Relaxed structures from a DFT study of the aqueous cleavage of the Si-C bond of SiF3-CH3 (a cluster model of a low-k organosilicate) by H3PO4; 3 further explicit waters

They can include metastable forms and fragments. Learned potentials proposed many of the starting structures.

The reactants' complex (1 C, 3 F, 12 H, 7 O, 1 P and 1 Si atoms, singlet), relaxed in B3LYP-D4 in a continuum of water:
25
pbc="F F F"
F -2.195 1.083 1.421
Si -0.924 0.946 2.385
F -1.558 0.737 3.841
F -0.252 -0.461 2.043
C 0.213 2.36 2.334
O -0.9 -1.343 -1.216
P -0.631 0.1 -1.791
O 0.15 0.911 -0.691
O 0.354 -0.167 -2.992
O -1.835 0.84 -2.227
O 2.574 -1.484 -2.36
O -2.915 -1.614 0.423
O 2.362 -0.192 0.086
H 0.635 2.478 1.326
H 1.032 2.203 3.053
H -0.327 3.28 2.609
H -1.677 -1.429 -0.573
H 1.008 0.482 -0.352
H 1.192 -0.676 -2.779
H 2.482 -2.451 -2.391
H 3.348 -1.282 -2.91
H -3.674 -2.028 -0.019
H -3.225 -0.73 0.68
H 2.201 -0.821 0.807
H 2.561 -0.744 -0.705

The products' complex (1 C, 3 F, 12 H, 7 O, 1 P and 1 Si atoms, singlet), relaxed in B3LYP-D4 in a continuum of water:
25
pbc="F F F"
F -0.648 -1.847 1.361
Si -0.945 -0.232 1.837
F -1.268 1.34 2.317
F -1.33 -0.776 3.322
C -0.525 -0.963 -2.438
O 2.476 0.041 -0.156
P 1.614 1.013 0.69
O 2.683 1.665 1.652
O 0.887 2.051 -0.102
O 0.681 0.13 1.563
O -2.043 -0.044 0.581
O 1.664 -2.369 -0.084
O -1.496 2.028 -0.832
H -1.234 -0.363 -3.026
H 0.186 -1.462 -3.113
H 0.022 -0.311 -1.746
H 2.17 -0.95 -0.162
H -1.952 2.828 -0.512
H -0.478 2.09 -0.559
H -1.076 -1.722 -1.863
H -2.156 -0.822 0.011
H 1.438 -2.701 -0.968
H 0.81 -2.3 0.393
H 2.374 2.451 2.137
H -1.854 1.225 -0.304

An intermediate (1 C, 3 F, 12 H, 7 O, 1 P and 1 Si atoms, singlet), relaxed in B3LYP-D4 in a continuum of water:
25
pbc="F F F"
F -2.582 -1.788 1.558
Si -1.419 -1.354 0.493
F -2.643 -1.205 -0.729
F -0.29 -1.347 1.837
C -0.449 -2.589 -0.496
O -0.224 0.883 -1.912
P -1.142 1.402 -0.746
O -1.109 0.319 0.373
O -2.588 1.414 -1.378
O -0.784 2.742 -0.223
O 1.762 0.206 1.535
O 0.939 2.552 1.869
O 2.118 -0.042 -1.066
H -1.075 -3.473 -0.705
H -0.189 -2.147 -1.471
H 0.473 -2.917 0.002
H 2.911 0.397 -1.418
H 0.321 2.726 1.112
H -2.96 0.505 -1.427
H 1.963 0.106 0.552
H 0.983 -0.397 1.718
H 1.438 1.2 1.687
H 1.649 3.209 1.792
H 2.205 -0.977 -1.319
H 0.691 0.575 -1.637

A reactant or product on its own (3 F, 2 H, 4 O, 1 P and 1 Si atoms, singlet), relaxed in B3LYP-D4 in a continuum of water:
11
pbc="F F F"
O -1.404 -1.51 0.203
P -0.027 -1.081 0.462
O 0.473 -1.067 1.95
O 1.03 -1.966 -0.276
O 0.243 0.414 -0.043
Si -0.396 1.572 -0.949
F -1.647 2.23 -0.248
F 0.688 2.693 -1.175
F -0.856 1.026 -2.356
H -0.075 -0.574 2.588
H 1.971 -1.737 -0.157
